Relaxed structures: Cmcm NbB(111) on P63/mmc MnAs(10-10)

2 cells of NbB(111) on 2 of MnAs(10-10), with [11-2] along [0001]; the film is strained by +2.9% and +0.3% in the plane and −0.5% along its normal. The learned potential PET-MAD placed the film on the substrate, for up to three pairs of terminations. DFT then relaxed up to 6 Å on each side of the interface, with the rest of the substrate held and the rest of the film rigid, and the same atoms of each slab alone.

The interface (16 As, 24 B, 16 Mn and 24 Nb atoms), relaxed in r2SCAN+rVV10:
80
Lattice="0 5.6858 0 -7.472 0 0 0 0 38.4" pbc="T T F"
As -3.736 1.421 6.731
As 0 1.421 6.731
Mn -5.604 0 7.809
Mn -1.868 0 7.809
Mn -5.604 2.843 7.809
Mn -1.868 2.843 7.809
As -3.736 4.264 8.888
As 0 4.264 8.888
As -5.604 1.421 9.966
As -1.868 1.421 9.966
Mn -3.736 0 11.044
Mn 0 0 11.044
Mn -3.736 2.843 11.044
Mn 0 2.843 11.044
As -5.604 4.264 12.123
As -1.868 4.264 12.123
As -3.736 1.421 13.202
As 0 1.421 13.202
Mn -5.553 5.684 14.244
Mn -1.917 0.004 14.287
Mn -5.654 2.843 14.287
Mn -1.806 2.85 14.28
As -3.733 4.13 15.279
As -7.461 4.432 15.33
As -5.601 1.321 16.442
As -1.888 1.467 16.468
Mn -7.321 2.923 17.238
Mn -3.626 5.54 17.245
Mn -0.103 0.201 17.868
Mn -3.978 2.431 18.127
As -1.841 3.986 18.489
As -5.556 4.506 18.546
Nb -3.418 0.063 20.166
B -4.825 2.023 20.169
Nb -7.145 2.881 20.158
B -1.1 4.97 20.167
Nb -6.355 0.088 20.706
B -1.245 0.938 20.81
Nb -2.622 2.88 20.752
B -4.949 3.715 20.88
B -2.552 1.021 22.244
B -6.285 3.875 22.214
Nb -4.86 1.857 22.441
Nb -1.123 4.705 22.428
Nb -0.347 1.892 22.855
Nb -4.084 4.736 22.852
B -2.664 2.727 23.087
B -6.397 5.575 23.059
B -0.234 0.016 24.422
B -3.974 2.861 24.429
Nb -2.553 0.845 24.625
Nb -6.29 3.695 24.613
Nb -5.507 0.868 25.072
Nb -1.771 3.71 25.072
B -0.349 1.716 25.259
B -4.085 4.559 25.259
B -1.674 1.829 26.62
B -5.41 4.672 26.62
Nb -3.992 2.676 26.808
Nb -0.256 5.519 26.808
Nb -6.947 2.698 27.258
Nb -3.211 5.541 27.258
B -5.528 0.688 27.448
B -1.792 3.531 27.448
B -6.851 0.83 28.818
B -3.115 3.672 28.818
Nb -1.701 1.668 29.03
Nb -5.437 4.511 29.03
Nb -4.649 1.701 29.431
Nb -0.913 4.544 29.431
B -6.97 2.534 29.65
B -3.234 5.377 29.65
Nb -6.883 0.68 31.139
B -0.816 2.685 31.12
Nb -3.147 3.523 31.139
B -4.552 5.528 31.12
Nb -2.405 0.65 31.625
Nb -6.141 3.493 31.625
B -4.634 1.573 31.735
B -0.898 4.416 31.735

The strained slab of Cmcm NbB(111) alone (24 B and 24 Nb atoms), relaxed in r2SCAN+rVV10:
48
Lattice="0 5.6858 0 -7.472 0 0 0 0 25.6" pbc="T T F"
B -5.091 2.442 7.015
B -1.355 5.284 7.015
Nb -3.611 0.519 7.114
Nb -7.348 3.362 7.114
Nb -6.583 0.505 7.602
B -1.436 1.344 7.602
Nb -2.847 3.348 7.602
B -5.172 4.187 7.602
B -2.772 1.466 9.094
B -6.508 4.309 9.094
Nb -5.082 2.301 9.303
Nb -1.346 5.144 9.303
Nb -0.57 2.326 9.712
Nb -4.306 5.168 9.712
B -6.62 0.324 9.932
B -2.884 3.167 9.932
B -0.463 0.456 11.291
B -4.199 3.299 11.291
Nb -2.786 1.284 11.484
Nb -6.522 4.127 11.484
Nb -5.736 1.303 11.934
Nb -2 4.146 11.934
B -0.578 2.151 12.122
B -4.314 4.994 12.122
B -1.903 2.265 13.482
B -5.639 5.108 13.482
Nb -0.485 0.269 13.671
Nb -4.221 3.112 13.671
Nb -3.44 0.291 14.12
Nb -7.176 3.134 14.12
B -5.757 1.123 14.31
B -2.021 3.966 14.31
B -7.08 1.265 15.68
B -3.344 4.108 15.68
Nb -1.929 2.104 15.893
Nb -5.665 4.947 15.893
Nb -4.878 2.136 16.294
Nb -1.142 4.979 16.294
B -3.463 0.126 16.512
B -7.199 2.969 16.512
B -4.781 0.278 17.983
Nb -7.112 1.116 18.002
B -1.045 3.12 17.983
Nb -3.376 3.959 18.002
Nb -2.634 1.085 18.488
Nb -6.37 3.928 18.488
B -4.862 2.009 18.598
B -1.126 4.851 18.598
